Relaxed structures: Im-3m Mo(111) on Fm-3m Ca(111)

3 cells of Mo(111) on 4 of Ca(111), with [11-2] along [10-1]; the film is strained by +1.8% and +1.8% in the plane and −1.2% along its normal. The learned potential PET-MAD placed the film on the substrate, for up to three pairs of terminations. DFT then relaxed up to 6 Å on each side of the interface, with the rest of the substrate held and the rest of the film rigid, and the same atoms of each slab alone.

The strained slab of Im-3m Mo(111) alone (Mo39), relaxed in r2SCAN+rVV10:
39
Lattice="7.8559 0 0 -3.928 6.8034 0 0 0 24" pbc="T T F"
Mo 3.261 1.145 6.935
Mo -0.669 3.413 6.934
Mo 3.26 5.681 6.933
Mo 5.88 1.152 7.659
Mo 1.953 3.42 7.659
Mo -1.975 5.688 7.66
Mo 0.642 1.152 8.358
Mo 4.571 3.421 8.358
Mo 0.643 5.687 8.359
Mo 3.263 1.154 9.348
Mo -0.665 3.422 9.347
Mo 3.263 5.69 9.347
Mo 5.881 1.153 10.227
Mo 1.953 3.421 10.227
Mo -1.975 5.689 10.227
Mo 0.645 1.154 11.12
Mo 4.573 3.422 11.12
Mo 0.645 5.69 11.12
Mo 3.261 1.153 12.024
Mo -0.667 3.42 12.024
Mo 3.261 5.688 12.024
Mo 5.881 1.152 12.974
Mo 1.953 3.42 12.974
Mo -1.975 5.687 12.974
Mo 0.645 1.152 13.862
Mo 4.573 3.419 13.862
Mo 0.645 5.687 13.862
Mo 3.263 1.15 14.74
Mo -0.665 3.418 14.74
Mo 3.263 5.686 14.74
Mo 5.881 1.15 15.724
Mo 1.953 3.418 15.724
Mo -1.975 5.686 15.724
Mo 0.644 1.151 16.415
Mo 4.572 3.419 16.415
Mo 0.644 5.687 16.415
Mo 3.263 1.147 17.137
Mo -0.665 3.415 17.137
Mo 3.263 5.683 17.137
